Relaxed structures: SiSe2

In SiSe2, one Si atom in 8 (site 2 of 2) was replaced by Nb or Sn. All runs used one cell of 24 atoms, in which the atoms and the lattice relaxed.

Nb substituting for Si (site 2 of 2) in SiSe2 (P21/c), 1 in 8, spin-polarized, relaxed in HSE06+D3 (VASP):
24
Lattice="-1.1236 -0.0302 6.2432 6.6058 0.0985 -0.0733 0.2581 16.9102 -0.0375" pbc="T T T"
Si 0.414 1.139 0.781
Si 4.31 11.824 0.886
Se 2.781 5.431 1.322
Se 5.907 3.078 1.391
Se 0.192 7.729 1.439
Se 6.379 16.181 1.417
Se 6.481 11.633 1.55
Se 2.51 1.507 1.564
Se 3.51 9.794 1.558
Se 3.276 13.651 1.762
Si 5.672 9.618 2.225
Nb 1.524 3.6 2.416
Si 0.525 7.329 3.646
Si 3.726 13.636 4.012
Se -0.269 5.208 4.135
Se -0.606 9.094 4.515
Se 2.61 3.191 4.645
Se 2.595 7.12 4.563
Se 5.74 0.836 4.697
Se 5.886 13.897 4.668
Se 2.843 15.61 4.707
Se 2.772 11.748 4.877
Si 1.715 5.127 5.312
Si 4.996 15.859 5.427

Nb substituting for Si (site 2 of 2) in SiSe2 (P21/c), 1 in 8, spin-polarized, relaxed in rev-vdW-DF2 (VASP):
24
Lattice="-0.9374 0.0074 6.1921 6.3613 0.0626 0.0807 0.1624 16.5416 0.0529" pbc="T T T"
Si 0.473 1.162 0.774
Si 4.028 11.533 0.933
Se 5.732 3.113 1.533
Se 0.096 7.407 1.501
Se 2.848 5.356 1.573
Se 6.231 11.353 1.613
Se 6.033 15.772 1.617
Se 2.568 1.441 1.679
Se 3.187 9.513 1.702
Se 3.06 13.449 1.766
Si 5.381 9.354 2.392
Nb 1.559 3.518 2.608
Si 0.537 7.163 3.751
Si 3.56 13.35 4.03
Se -0.231 5.027 4.381
Se -0.572 9.004 4.575
Se -0.614 0.847 4.655
Se 2.656 7.057 4.66
Se 5.749 13.562 4.728
Se 2.75 3.056 4.794
Se 2.674 15.345 4.772
Se 2.632 11.399 4.861
Si 1.844 5.016 5.475
Si 4.854 15.543 5.536

Nb substituting for Si (site 2 of 2) in SiSe2 (P21/c), 1 in 8, spin-polarized, relaxed in r2SCAN+D3(BJ) (VASP):
24
Lattice="-0.988 -0.0039 6.1928 6.4147 0.0683 0.0366 0.1781 16.5984 0.0238" pbc="T T T"
Si 0.448 1.132 0.778
Si 4.092 11.571 0.938
Se 5.766 3.059 1.486
Se 2.833 5.348 1.451
Se 0.104 7.485 1.487
Se 6.102 15.827 1.544
Se 2.531 1.424 1.631
Se 6.274 11.386 1.591
Se 3.275 9.559 1.667
Se 3.106 13.436 1.792
Si 5.444 9.4 2.339
Nb 1.554 3.523 2.518
Si 0.518 7.204 3.71
Si 3.592 13.395 4.036
Se -0.244 5.089 4.298
Se -0.584 9.014 4.536
Se 2.612 7.068 4.599
Se -0.682 0.804 4.696
Se 2.704 3.117 4.726
Se 5.76 13.621 4.701
Se 2.72 15.374 4.75
Se 2.656 11.487 4.886
Si 1.8 5.052 5.388
Si 4.876 15.581 5.492

Sn substituting for Si (site 2 of 2) in SiSe2 (P21/c), 1 in 8, relaxed in HSE06+D3 (VASP):
24
Lattice="-1.1748 -0.0045 6.2317 6.5756 0.0394 -0.1274 0.11 17.2079 0.0027" pbc="T T T"
Si 0.59 1.021 0.707
Si 4.109 12.001 0.863
Se 6.209 3.016 1.282
Se 3.012 5.551 1.288
Se 2.771 1.146 1.365
Se 6.287 16.368 1.363
Se 6.275 11.769 1.522
Se -0.14 7.87 1.577
Se 3.264 10.001 1.558
Se 3.096 13.851 1.723
Sn 2 3.412 2.195
Si 5.422 9.785 2.248
Si 0.187 7.554 3.804
Si 3.51 13.824 3.979
Se -0.652 5.557 4.523
Se 2.346 7.337 4.504
Se 5.748 9.464 4.478
Se 5.652 0.75 4.575
Se 5.672 14.087 4.631
Se 2.48 3.437 4.679
Se 2.634 15.804 4.677
Se 2.53 11.952 4.839
Si 1.487 5.375 5.285
Si 4.791 16.059 5.366

Sn substituting for Si (site 2 of 2) in SiSe2 (P21/c), 1 in 8, relaxed in rev-vdW-DF2 (VASP):
24
Lattice="-0.9807 -0.0021 6.1772 6.2511 0.0409 0.0168 0.1093 17.1519 0.0125" pbc="T T T"
Si 0.586 1.016 0.736
Si 3.882 11.964 0.868
Se 2.96 5.624 1.44
Se 2.784 1.101 1.451
Se 5.854 3.031 1.477
Se -0.08 7.78 1.548
Se 5.994 16.243 1.523
Se 3.004 9.957 1.618
Se 6.072 11.749 1.569
Se 2.932 13.9 1.685
Sn 1.997 3.401 2.316
Si 5.188 9.758 2.347
Si 0.289 7.535 3.814
Si 3.383 13.783 3.956
Se -0.577 5.526 4.577
Se 2.474 7.337 4.551
Se 5.556 9.51 4.615
Se 5.489 0.819 4.653
Se 5.57 14.03 4.65
Se 2.475 15.771 4.71
Se 2.516 3.34 4.826
Se 2.466 11.828 4.774
Si 1.589 5.359 5.374
Si 4.658 16.009 5.434

Sn substituting for Si (site 2 of 2) in SiSe2 (P21/c), 1 in 8, relaxed in r2SCAN+D3(BJ) (VASP):
24
Lattice="-1.0482 -0.0041 6.1692 6.3213 0.0394 -0.0404 0.1064 17.1128 0.0054" pbc="T T T"
Si 0.578 1.005 0.728
Si 3.928 11.924 0.862
Se 2.758 1.106 1.412
Se 5.937 3 1.404
Se 2.961 5.563 1.367
Se 6.053 16.222 1.446
Se 6.098 11.704 1.534
Se -0.105 7.784 1.555
Se 3.07 9.931 1.583
Se 2.961 13.814 1.695
Sn 1.991 3.384 2.248
Si 5.231 9.73 2.29
Si 0.245 7.523 3.794
Si 3.394 13.755 3.947
Se -0.605 5.532 4.536
Se 2.406 7.324 4.513
Se 5.581 9.465 4.531
Se 5.498 0.79 4.608
Se 5.56 14.009 4.613
Se 2.491 3.387 4.731
Se 2.503 15.728 4.671
Se 2.459 11.845 4.78
Si 1.541 5.36 5.306
Si 4.664 15.971 5.376
